Relaxed surfaces of BaSrC3 (P21/m)

Miller indices refer to the conventional cell with roughly a = 6.0 Å, b = 5.8 Å, c = 7.1 Å, beta = 129.9°. A slab's termination, or an adsorbate's site, needn't be the most stable one. Unless it was free, the lattice is the bulk crystal's, which may come from another functional.

A (001) slab (6 Ba, 18 C and 6 Sr atoms), relaxed in r2SCAN+rVV10:
30
Lattice="5.7216 0 0 0 6.0024 0 0 0 29.8546" pbc="T T F"
Ba 4.291 5.288 7.727
Sr 1.43 2.261 8.253
C 4.291 2.455 8.322
C 1.43 5.262 8.572
C 4.291 1.61 9.358
C 1.43 4.485 9.648
C 4.291 0.804 10.425
C 1.43 3.715 10.752
Sr 4.291 3.849 10.852
Ba 1.43 0.801 11.15
Ba 4.291 0.642 13.33
Sr 1.43 3.667 13.483
C 4.291 3.722 13.595
C 1.43 0.522 13.979
C 4.291 3.041 14.742
C 1.43 5.817 15.113
C 4.291 2.333 15.876
C 1.43 5.136 16.259
Sr 4.291 5.192 16.371
Ba 1.43 2.214 16.525
Ba 4.291 2.055 18.705
Sr 1.43 5.009 19.003
C 4.291 5.143 19.103
C 1.43 2.052 19.43
C 4.291 4.373 20.207
C 1.43 1.246 20.496
C 4.291 3.596 21.283
C 1.43 0.4 21.533
Sr 4.291 0.594 21.601
Ba 1.43 3.571 22.128

A (11-1) slab (6 Ba, 18 C and 6 Sr atoms), relaxed in r2SCAN+rVV10:
30
Lattice="5.6164 0 0 -1.526 8.1509 0 0 0 26.5293" pbc="T T F"
Ba 2.638 7.605 7.84
Sr 3.43 3.621 8.073
C 0.853 2.818 8.549
C -0.183 6.654 8.504
C -0.193 2.19 9.038
C 4.456 6.101 9.187
C 4.362 1.545 9.587
C 3.398 5.566 9.846
Ba 1.774 0.736 10.319
Sr 0.911 4.924 10.358
Ba 3.949 3.314 11.984
Sr 3.289 7.38 12.052
C 0.703 6.75 12.545
C 1.243 2.53 12.643
C -0.283 6.135 13.208
C 0.283 1.898 13.321
C 4.373 5.503 13.886
C 4.914 1.283 13.984
Sr 2.327 0.653 14.477
Ba 1.667 4.719 14.546
Sr 4.705 3.108 16.172
Ba 3.843 7.296 16.211
C 2.219 2.467 16.683
C 1.255 6.488 16.942
C 1.161 1.932 17.343
C 0.193 5.843 17.491
C 0.183 1.379 18.025
C -0.853 5.215 17.98
Sr 2.186 4.411 18.456
Ba 2.978 0.427 18.689

A (21-2) slab (8 Ba, 24 C and 8 Sr atoms), relaxed in r2SCAN+rVV10 with the first 16 atoms held:
40
Lattice="5.6164 0 0 -1.526 12.8315 0 0 0 25.9586" pbc="T T F"
Sr 4.808 0.137 10.899
C 0.251 3.113 11.356
Ba 1.745 6.214 11.567
C 0.681 12.628 11.57
C 4.935 2.68 12.21
Ba 3.871 9.094 12.213
C -0.251 12.195 12.424
Sr 2.334 2.339 12.881
C 1.164 8.656 13.077
C -1.164 11.755 13.292
Sr 4.808 5.24 13.488
C 0.251 8.215 13.945
C 2.207 4.899 14.159
Ba 1.745 11.316 14.156
Ba 5.397 1.365 14.802
C -0.681 7.782 14.799
C 4.434 1.168 8.329
C 3.011 12.682 8.355
Sr 3.235 8.045 8.477
Ba 1.668 1.334 8.751
C 3.231 11.439 8.792
C 0.689 7.703 9.191
Ba 4.182 4.011 9.433
C 3.441 10.413 9.621
C -0.299 7.174 9.891
Sr 0.692 10.242 10.125
C 1.231 3.471 10.522
C 4.316 6.649 10.623
C 1.225 4.581 15.019
Sr 2.372 7.355 15.3
C 2.814 0.823 15.83
C 0.263 4.27 15.89
Sr -0.737 10.305 15.943
C 1.77 0.344 16.547
C 2.318 9.903 16.728
Ba 2.955 3.468 16.836
C -0.784 12.71 17.226
C 1.379 9.258 17.267
Ba -0.158 6.566 17.478
Sr 2.352 12.306 17.964
